Relaxed structures: R-3m RbHoS2(10-11) on Fd-3m Si(100)

4 cells of RbHoS2(10-11) on 8 of Si(100), with [01-1-1] along [011]; the film is strained by −1.3% and −3.5% in the plane and +1.1% along its normal. The learned potential PET-MAD placed the film on the substrate, for up to three pairs of terminations. DFT then relaxed up to 6 Å on each side of the interface, with the rest of the substrate held and the rest of the film rigid, and the same atoms of each slab alone.

The interface (16 H, 24 Ho, 24 Rb, 48 S and 136 Si atoms), relaxed in r2SCAN+rVV10:
248
Lattice="-7.6806 0 0 -3.8403 -15.3612 0 0 0 60.48" pbc="T T F"
H -9.598 -13.702 7.594
H -5.758 -13.702 7.594
H -9.598 -9.861 7.594
H -5.758 -9.861 7.594
H -5.758 -6.021 7.594
H -1.918 -6.021 7.594
H -5.758 -2.181 7.594
H -1.918 -2.181 7.594
H -9.606 -11.671 8.744
H -5.766 -11.671 8.744
H -9.606 -7.83 8.744
H -5.766 -7.83 8.744
H -5.766 -3.99 8.744
H -1.926 -3.99 8.744
H -5.766 -0.15 8.744
H -1.926 -0.15 8.744
Si -9.601 -13.138 8.967
Si -5.761 -13.138 8.967
Si -9.601 -9.298 8.967
Si -5.761 -9.298 8.967
Si -5.761 -5.457 8.967
Si -1.92 -5.457 8.967
Si -5.761 -1.617 8.967
Si -1.92 -1.617 8.967
Si -7.682 -13.466 10.258
Si -3.842 -13.466 10.258
Si -7.682 -9.625 10.258
Si -3.842 -9.625 10.258
Si -7.682 -5.785 10.258
Si -3.842 -5.785 10.258
Si -7.682 -1.945 10.258
Si -3.842 -1.945 10.258
Si -7.68 -11.543 11.615
Si -3.84 -11.543 11.615
Si -7.68 -7.703 11.615
Si -3.84 -7.703 11.615
Si -7.68 -3.863 11.615
Si -3.84 -3.863 11.615
Si -7.68 -0.022 11.615
Si -3.84 -0.022 11.615
Si -9.601 -15.359 12.971
Si -5.761 -15.359 12.971
Si -9.601 -11.519 12.971
Si -5.761 -11.519 12.971
Si -5.761 -7.679 12.971
Si -1.921 -7.679 12.971
Si -5.761 -3.838 12.971
Si -1.921 -3.838 12.971
Si -9.601 -13.441 14.326
Si -5.76 -13.441 14.326
Si -9.601 -9.601 14.326
Si -5.76 -9.601 14.326
Si -5.76 -5.76 14.326
Si -1.92 -5.76 14.326
Si -5.76 -1.92 14.326
Si -1.92 -1.92 14.326
Si -7.681 -13.441 15.683
Si -3.84 -13.441 15.683
Si -7.681 -9.601 15.683
Si -3.84 -9.601 15.683
Si -7.681 -5.76 15.683
Si -3.84 -5.76 15.683
Si -7.681 -1.92 15.683
Si -3.84 -1.92 15.683
Si -7.681 -11.521 17.041
Si -3.84 -11.521 17.041
Si -7.681 -7.681 17.041
Si -3.84 -7.681 17.041
Si -7.681 -3.84 17.041
Si -3.84 -3.84 17.041
Si -3.84 0 17.041
Si 0 0 17.041
Si -9.601 -11.521 18.399
Si -5.76 -11.521 18.399
Si -5.76 -7.681 18.399
Si -1.92 -7.681 18.399
Si -5.76 -3.84 18.399
Si -1.92 -3.84 18.399
Si -5.76 0 18.399
Si -1.92 0 18.399
Si -9.601 -13.441 19.757
Si -5.76 -13.441 19.757
Si -9.601 -9.601 19.757
Si -5.76 -9.601 19.757
Si -5.76 -5.76 19.757
Si -1.92 -5.76 19.757
Si -5.76 -1.92 19.757
Si -1.92 -1.92 19.757
Si -7.681 -13.441 21.114
Si -3.84 -13.441 21.114
Si -7.681 -9.601 21.114
Si -3.84 -9.601 21.114
Si -7.681 -5.76 21.114
Si -3.84 -5.76 21.114
Si -7.681 -1.92 21.114
Si -3.84 -1.92 21.114
Si -7.681 -11.521 22.472
Si -3.84 -11.521 22.472
Si -7.681 -7.681 22.472
Si -3.84 -7.681 22.472
Si -7.681 -3.84 22.472
Si -3.84 -3.84 22.472
Si -3.84 0 22.472
Si 0 0 22.472
Si -9.601 -11.521 23.83
Si -5.76 -11.521 23.83
Si -5.76 -7.681 23.83
Si -1.92 -7.681 23.83
Si -5.76 -3.84 23.83
Si -1.92 -3.84 23.83
Si -5.76 0 23.83
Si -1.92 0 23.83
Si -9.601 -13.441 25.188
Si -5.76 -13.441 25.188
Si -9.601 -9.601 25.188
Si -5.76 -9.601 25.188
Si -5.76 -5.76 25.188
Si -1.92 -5.76 25.188
Si -5.76 -1.92 25.188
Si -1.92 -1.92 25.188
Si -7.679 -13.443 26.492
Si -7.659 -5.698 26.529
Si -7.649 -1.892 26.504
Si -3.83 -13.436 26.601
Si -7.681 -9.679 26.551
Si -3.872 -9.55 26.571
Si -3.873 -5.824 26.566
Si -3.851 -1.937 26.613
Si -7.763 -7.678 27.753
Si -7.529 -15.284 27.895
Si -7.677 -11.631 27.947
Si -3.936 -11.453 27.913
Si -3.909 -3.942 27.935
Si -7.542 -3.75 27.889
Si -7.546 -0.056 27.935
Si -4.018 -7.685 28.048
Si -1.863 -3.79 29.046
Si -9.678 -11.493 29.218
Si -1.934 -7.661 29.187
Si -9.401 -15.305 29.297
Si -5.614 -15.343 29.295
Si -5.788 -11.633 29.388
Si -6.098 -7.697 29.353
Si -5.76 -3.898 29.509
Si -9.034 -5.671 30.315
Si -8.931 -9.575 30.391
Si -10.203 -13.358 30.523
Si -2.287 -2.014 30.478
Si -4.638 -1.905 30.472
Si -6.55 -9.736 30.611
Si -5.115 -13.507 30.793
Si -6.656 -5.799 30.811
Rb -7.331 -0.899 31.775
Rb -4.494 -7.824 32.115
S -2.663 -5.345 32.109
S -8.926 -13.013 32.333
S -9.591 -9.205 32.469
S -4.532 -1.556 32.697
Ho -6.896 -14.521 33.298
Ho -7.598 -10.678 33.348
Ho -8.417 -6.736 33.378
Ho -2.235 -2.988 33.43
S -5.832 -12.313 34.364
S -6.623 -8.393 34.445
S -7.782 -4.365 34.373
S -1.164 -0.731 34.368
Rb -10.729 -13.541 34.927
Rb -4.939 -5.699 34.85
Rb -3.911 -9.831 35.032
Rb -6.024 -1.93 35.311
S -2.13 -7.121 35.727
S -8.845 -10.969 35.837
S -7.955 -14.798 35.864
S -3.21 -3.299 35.925
Ho -8.81 -4.828 36.85
Ho -6.895 -12.512 36.851
Ho -7.837 -8.672 36.855
Ho -2.129 -0.967 36.887
S -4.853 -14.022 37.796
S -5.813 -10.182 37.796
S -6.773 -6.342 37.796
S -7.733 -2.501 37.796
Rb -9.768 -15.343 38.586
Rb -3.047 -11.503 38.586
Rb -4.007 -7.663 38.586
Rb -4.967 -3.822 38.586
S -7.961 -12.825 39.374
S -8.921 -8.985 39.374
S -2.201 -5.144 39.374
S -3.161 -1.304 39.374
Ho -5.92 -14.32 40.325
Ho -6.88 -10.48 40.325
Ho -7.84 -6.64 40.325
Ho -1.12 -2.799 40.325
S -4.841 -11.971 41.276
S -5.801 -8.131 41.276
S -6.761 -4.29 41.276
S -7.721 -0.45 41.276
Rb -9.756 -13.292 42.067
Rb -3.035 -9.452 42.067
Rb -3.995 -5.611 42.067
Rb -4.955 -1.771 42.067
S -6.989 -14.614 42.855
S -7.949 -10.774 42.855
S -8.909 -6.933 42.855
S -2.189 -3.093 42.855
Ho -5.908 -12.269 43.805
Ho -6.868 -8.428 43.805
Ho -7.828 -4.588 43.805
Ho -1.107 -0.748 43.805
S -3.869 -13.76 44.757
S -4.829 -9.919 44.757
S -5.789 -6.079 44.757
S -6.749 -2.239 44.757
Rb -8.783 -15.081 45.547
Rb -9.743 -11.241 45.547
Rb -3.023 -7.4 45.547
Rb -3.983 -3.56 45.547
S -6.977 -12.563 46.335
S -7.937 -8.722 46.335
S -8.897 -4.882 46.335
S -2.176 -1.042 46.335
Ho -4.946 -14.086 47.306
Ho -5.887 -10.245 47.297
Ho -6.866 -6.405 47.306
Ho -7.807 -2.565 47.297
S -3.776 -11.762 48.172
S -4.732 -7.897 48.162
S -5.696 -4.082 48.172
S -6.653 -0.217 48.162
Rb -8.683 -13.006 49.228
Rb -9.609 -9.235 49.172
Rb -2.923 -5.326 49.228
Rb -3.849 -1.555 49.172
S -5.912 -14.34 49.939
S -6.813 -10.508 49.88
S -7.833 -6.659 49.939
S -1.052 -2.827 49.88
Ho -5.631 -8.163 50.635
Ho -7.551 -0.482 50.635
Ho -4.632 -11.97 50.678
Ho -6.553 -4.289 50.678
S -10.606 -13.623 51.846
S -3.818 -9.713 51.777
S -4.846 -5.943 51.846
S -5.738 -2.033 51.777
Rb -7.885 -14.936 52.837
Rb -2.125 -7.255 52.837

The strained slab of R-3m RbHoS2(10-11) alone (24 Ho, 24 Rb and 48 S atoms), relaxed in r2SCAN+rVV10:
96
Lattice="-7.6806 0 0 -3.8403 -15.3612 0 0 0 34.56" pbc="T T F"
Rb -4.854 -7.817 6.542
Rb -6.777 -0.137 6.548
S -9.81 -9.127 7.548
S -4.049 -1.446 7.547
S -8.913 -13.031 7.61
S -3.153 -5.35 7.61
Ho -8.119 -10.783 8.724
Ho -2.358 -3.103 8.724
Ho -7.127 -14.59 8.758
Ho -9.047 -6.91 8.759
S -6.857 -8.416 9.447
S -1.097 -0.735 9.447
S -5.958 -12.25 9.507
S -7.878 -4.569 9.506
Rb -4.082 -9.756 10.14
Rb -6.002 -2.076 10.14
Rb -10.835 -13.52 10.201
Rb -5.074 -5.84 10.201
S -8.024 -14.857 11.203
S -8.98 -10.99 11.195
S -2.263 -7.176 11.203
S -3.22 -3.31 11.195
Ho -6.881 -12.512 12.074
Ho -7.825 -8.671 12.07
Ho -8.801 -4.831 12.074
Ho -2.064 -0.99 12.07
S -4.841 -14.033 13.014
S -5.801 -10.193 13.014
S -6.761 -6.353 13.014
S -7.721 -2.512 13.014
Rb -9.755 -15.354 13.804
Rb -3.035 -11.514 13.804
Rb -3.995 -7.674 13.804
Rb -4.955 -3.833 13.804
S -7.949 -12.836 14.593
S -8.909 -8.996 14.593
S -2.188 -5.155 14.593
S -3.148 -1.315 14.593
Ho -5.908 -14.331 15.543
Ho -6.868 -10.491 15.543
Ho -7.828 -6.651 15.543
Ho -1.107 -2.81 15.543
S -4.829 -11.982 16.495
S -5.789 -8.142 16.495
S -6.749 -4.301 16.495
S -7.709 -0.461 16.495
Rb -9.743 -13.303 17.285
Rb -3.023 -9.463 17.285
Rb -3.983 -5.622 17.285
Rb -4.943 -1.782 17.285
S -6.977 -14.625 18.073
S -7.937 -10.785 18.073
S -8.897 -6.944 18.073
S -2.176 -3.104 18.073
Ho -5.896 -12.28 19.024
Ho -6.856 -8.439 19.024
Ho -7.816 -4.599 19.024
Ho -1.095 -0.759 19.024
S -3.856 -13.771 19.975
S -4.816 -9.93 19.975
S -5.776 -6.09 19.975
S -6.737 -2.25 19.975
Rb -8.771 -15.092 20.766
Rb -9.731 -11.251 20.766
Rb -3.011 -7.411 20.766
Rb -3.971 -3.571 20.766
S -6.965 -12.573 21.554
S -7.925 -8.733 21.554
S -8.885 -4.893 21.554
S -2.164 -1.053 21.554
Ho -4.934 -14.097 22.524
Ho -5.875 -10.256 22.516
Ho -6.854 -6.416 22.524
Ho -7.795 -2.575 22.516
S -3.764 -11.773 23.391
S -4.72 -7.908 23.38
S -5.684 -4.093 23.391
S -6.64 -0.228 23.38
Rb -8.671 -13.017 24.447
Rb -9.597 -9.246 24.39
Rb -2.911 -5.337 24.447
Rb -3.837 -1.566 24.39
S -6.801 -10.519 25.099
S -1.04 -2.838 25.099
S -5.9 -14.351 25.157
S -7.82 -6.67 25.157
Ho -4.62 -11.981 25.896
Ho -5.619 -8.174 25.854
Ho -6.54 -4.3 25.896
Ho -7.539 -0.493 25.854
S -3.805 -9.724 26.996
S -5.726 -2.044 26.996
S -10.594 -13.634 27.065
S -4.833 -5.954 27.065
Rb -7.873 -14.947 28.056
Rb -2.113 -7.266 28.056
